Relaxed crystal structures

GeF4 (I4/mmm), relaxed in optB86b-vdW:
{"group": "I4/mmm", "cell": {"a": 3.817, "c": 8.254}, "sites": [["Ge", "2a", 0, 0, 0], ["F", "4c", 0, 0.5, 0], ["F", "4e", 0, 0, 0.2072]]}

GeF4 (Cmce), relaxed in optB86b-vdW:
{"group": "Cmce", "cell": {"a": 5.408, "b": 9.648, "c": 4.685}, "sites": [["Ge", "4a", 0, 0, 0], ["F", "8e", 0.25, 0.0714, 0.25], ["F", "8f", 0, 0.1546, 0.8202]]}

TiF4 (I4/mmm), relaxed in optB86b-vdW:
{"group": "I4/mmm", "cell": {"a": 3.899, "c": 8.142}, "sites": [["Ti", "2a", 0, 0, 0], ["F", "4c", 0, 0.5, 0], ["F", "4e", 0, 0, 0.2194]]}

HfF4 (I4/mmm), relaxed in optB86b-vdW:
{"group": "I4/mmm", "cell": {"a": 4.125, "c": 7.842}, "sites": [["Hf", "2a", 0, 0, 0], ["F", "4c", 0, 0.5, 0], ["F", "4e", 0, 0, 0.2481]]}

SiF4 (I4/mmm), relaxed in optB86b-vdW:
{"group": "I4/mmm", "cell": {"a": 3.596, "c": 8.543}, "sites": [["Si", "2a", 0, 0, 0], ["F", "4c", 0, 0.5, 0], ["F", "4e", 0, 0, 0.1867]]}

ReF4 (I4/mmm), relaxed in optB86b-vdW:
{"group": "I4/mmm", "cell": {"a": 3.979, "c": 7.825}, "sites": [["Re", "2a", 0, 0, 0], ["F", "4c", 0, 0.5, 0], ["F", "4e", 0, 0, 0.2453]]}

TcF4 (I4/mmm), relaxed in optB86b-vdW:
{"group": "I4/mmm", "cell": {"a": 3.96, "c": 7.91}, "sites": [["Tc", "2a", 0, 0, 0], ["F", "4c", 0, 0.5, 0], ["F", "4e", 0, 0, 0.2388]]}
